Relaxed surfaces of Hf3AlC2 (P63/mmc)

Miller indices refer to the conventional cell with roughly a = 3.3 Å, c = 19.8 Å. A slab's termination, or an adsorbate's site, needn't be the most stable one. Unless it was free, the lattice is the bulk crystal's, which may come from another functional.

A (0001) slab (2 Al, 4 C and 6 Hf atoms), relaxed in r2SCAN+rVV10 with the first 5 atoms held:
12
Lattice="3.2738 0 0 -1.6369 2.8352 0 0 0 32.2396" pbc="T T F"
Hf 0 0 12.393
C 1.637 0.945 13.775
Hf 0 1.89 14.953
Al 0 0 17.286
Hf 0 1.89 19.619
Al 0 0 7.557
Hf 1.637 0.945 9.83
C 0 1.89 11.025
C 1.637 0.945 20.792
Hf 0 0 22.169
C 0 1.89 23.572
Hf 1.637 0.945 24.72

A (10-10) slab (8 Al, 16 C and 24 Hf atoms), relaxed in r2SCAN+rVV10:
48
Lattice="3.2738 0 0 0 19.5724 0 0 0 29.1761" pbc="T T F"
Al 0 4.893 8.062
Hf 1.637 2.527 8.594
Hf 1.637 7.259 8.594
C 0 1.327 9.386
C 0 8.46 9.386
Al 1.637 4.893 10.398
Hf 1.637 0.034 10.457
Hf 1.637 9.752 10.457
Hf 0 2.61 11.305
Hf 0 7.176 11.305
C 0 11.168 11.26
C 0 18.19 11.26
C 1.637 1.364 12.24
C 1.637 8.422 12.24
Hf 1.637 12.323 12.201
Hf 1.637 17.036 12.201
Hf 0 0.015 13.19
Hf 0 9.771 13.19
Al 0 4.893 13.256
Al 0 14.679 13.273
Hf 1.637 2.554 14.135
Hf 1.637 7.232 14.135
C 1.637 11.166 14.101
C 1.637 18.193 14.101
Hf 0 12.341 15.042
Hf 0 17.018 15.042
C 0 1.38 15.075
C 0 8.407 15.075
Al 1.637 4.893 15.903
Al 1.637 14.679 15.92
Hf 1.637 9.802 15.986
Hf 1.637 19.557 15.986
C 0 11.151 16.936
C 0 18.208 16.936
Hf 0 2.536 16.975
Hf 0 7.25 16.975
C 1.637 1.382 17.916
C 1.637 8.404 17.916
Hf 1.637 12.397 17.871
Hf 1.637 16.962 17.871
Hf 0 9.82 18.719
Hf 0 19.538 18.719
Al 0 14.679 18.778
C 1.637 11.113 19.79
C 1.637 18.246 19.79
Hf 0 12.313 20.582
Hf 0 17.045 20.582
Al 1.637 14.679 21.114

A (10-11) slab (8 Al, 16 C and 24 Hf atoms), relaxed in r2SCAN+rVV10 with the first 24 atoms held:
48
Lattice="3.2738 0 0 1.6369 19.7767 0 0 0 29.1629" pbc="T T F"
C 3.274 10.51 12.141
Hf 1.637 18.964 12.41
C 1.637 7.64 12.68
Al 3.274 4.03 13.112
C 3.274 17.461 13.148
Hf 1.637 11.542 13.245
Hf 1.637 1.585 13.713
Hf 3.274 8.872 13.813
Hf 1.637 16.159 13.914
Hf 1.637 6.203 14.382
C 3.274 0.283 14.479
Al 3.274 13.715 14.515
C 1.637 10.104 14.947
Hf 3.274 18.557 15.216
C 3.274 7.234 15.486
Al 1.637 3.623 15.918
C 1.637 17.055 15.954
Hf 3.274 11.135 16.051
Hf 3.274 1.179 16.519
Hf 1.637 8.466 16.619
Hf 3.274 15.752 16.72
Hf 3.274 5.796 17.188
Al 1.637 13.308 17.321
C 3.274 19.654 17.285
Al 3.274 4.764 8.056
Hf 1.637 2.335 8.23
C 3.274 1.024 8.833
Hf 1.637 7.047 8.91
Hf 3.274 19.377 9.714
C 3.274 8.121 9.864
C 1.637 17.857 10.322
Al 1.637 4.424 10.366
Hf 3.274 2.028 10.915
Hf 1.637 9.248 11.123
Hf 3.274 16.589 11.1
Hf 3.274 6.567 11.568
C 1.637 0.664 11.673
Al 1.637 14.148 11.947
C 3.274 9.656 17.729
Hf 1.637 18.151 17.906
C 1.637 6.809 18.305
Hf 1.637 10.758 18.822
C 3.274 16.708 18.805
Hf 3.274 8.094 19.308
Hf 1.637 15.404 19.424
Al 3.274 12.993 19.828
C 1.637 9.238 20.612
Hf 3.274 10.364 21.392

A (20-21) slab (16 Al, 32 C and 48 Hf atoms), relaxed in r2SCAN+rVV10 with the first 57 atoms held:
96
Lattice="3.2738 0 0 1.6369 39.2473 0 0 0 30.1488" pbc="T T F"
C 3.274 10.865 11.724
Al 1.637 24.197 11.742
C 1.637 1.037 11.959
Hf 1.637 29.077 12.095
C 3.274 17.87 12.231
Al 1.637 33.957 12.449
C 1.637 8.041 12.467
Hf 3.274 21.802 12.516
Hf 1.637 11.973 12.751
Hf 1.637 38.838 12.802
Hf 3.274 26.455 12.853
Hf 1.637 16.626 13.089
C 3.274 30.387 13.138
Al 3.274 4.471 13.156
C 1.637 20.558 13.373
Hf 3.274 9.351 13.509
C 3.274 37.391 13.645
Hf 1.637 2.076 13.93
Al 3.274 14.231 13.863
C 1.637 27.563 13.881
Hf 3.274 19.112 14.216
Hf 1.637 31.494 14.165
Hf 1.637 6.729 14.267
Hf 1.637 36.147 14.502
C 1.637 10.661 14.552
Al 3.274 23.992 14.57
C 3.274 0.832 14.787
Hf 3.274 28.872 14.923
C 1.637 17.665 15.059
C 3.274 7.837 15.295
Hf 1.637 21.597 15.344
Al 3.274 33.753 15.277
Hf 3.274 11.768 15.579
Hf 3.274 38.633 15.63
Hf 1.637 26.25 15.681
Hf 3.274 16.421 15.916
Al 1.637 4.266 15.983
C 1.637 30.182 15.965
C 3.274 20.353 16.201
Hf 1.637 9.146 16.337
C 1.637 37.187 16.473
Al 1.637 14.026 16.69
C 3.274 27.358 16.708
Hf 3.274 1.871 16.758
Hf 1.637 18.907 17.044
Hf 3.274 31.289 16.993
Hf 3.274 6.524 17.095
Hf 3.274 35.943 17.33
C 3.274 10.456 17.379
Al 1.637 23.787 17.397
C 1.637 0.627 17.615
Hf 1.637 28.667 17.751
C 3.274 17.461 17.887
C 1.637 7.632 18.122
Al 1.637 33.548 18.104
Hf 3.274 21.392 18.171
Hf 1.637 11.563 18.407
Al 3.274 4.852 8.052
Hf 1.637 2.449 8.401
Hf 1.637 7.182 8.746
C 3.274 1.189 9.103
Al 3.274 24.347 9.416
C 3.274 8.323 9.625
Hf 1.637 21.934 9.807
Hf 1.637 26.673 10.132
Hf 3.274 39.075 10.082
Al 1.637 4.677 10.38
C 3.274 20.678 10.512
Hf 1.637 9.527 10.8
C 1.637 37.607 10.791
C 3.274 27.848 10.991
Hf 3.274 2.33 11.107
Hf 3.274 6.89 11.435
Hf 1.637 19.315 11.505
Hf 3.274 36.386 11.646
Hf 1.637 38.421 18.342
Hf 3.274 26.074 18.547
Hf 1.637 16.171 18.739
C 3.274 29.941 18.775
Hf 3.274 8.957 19.049
C 1.637 20.161 19.041
C 3.274 37.049 19.342
Al 3.274 13.809 19.45
C 1.637 27.158 19.574
Hf 3.274 18.691 19.753
Hf 1.637 31.122 19.778
Hf 1.637 35.795 20.054
C 1.637 10.162 20.228
Hf 3.274 28.516 20.475
Al 3.274 33.42 20.62
C 1.637 17.322 20.738
Hf 3.274 11.31 21.1
Hf 3.274 16.06 21.435
C 1.637 29.752 21.686
Al 1.637 13.648 21.781
Hf 3.274 30.934 22.379
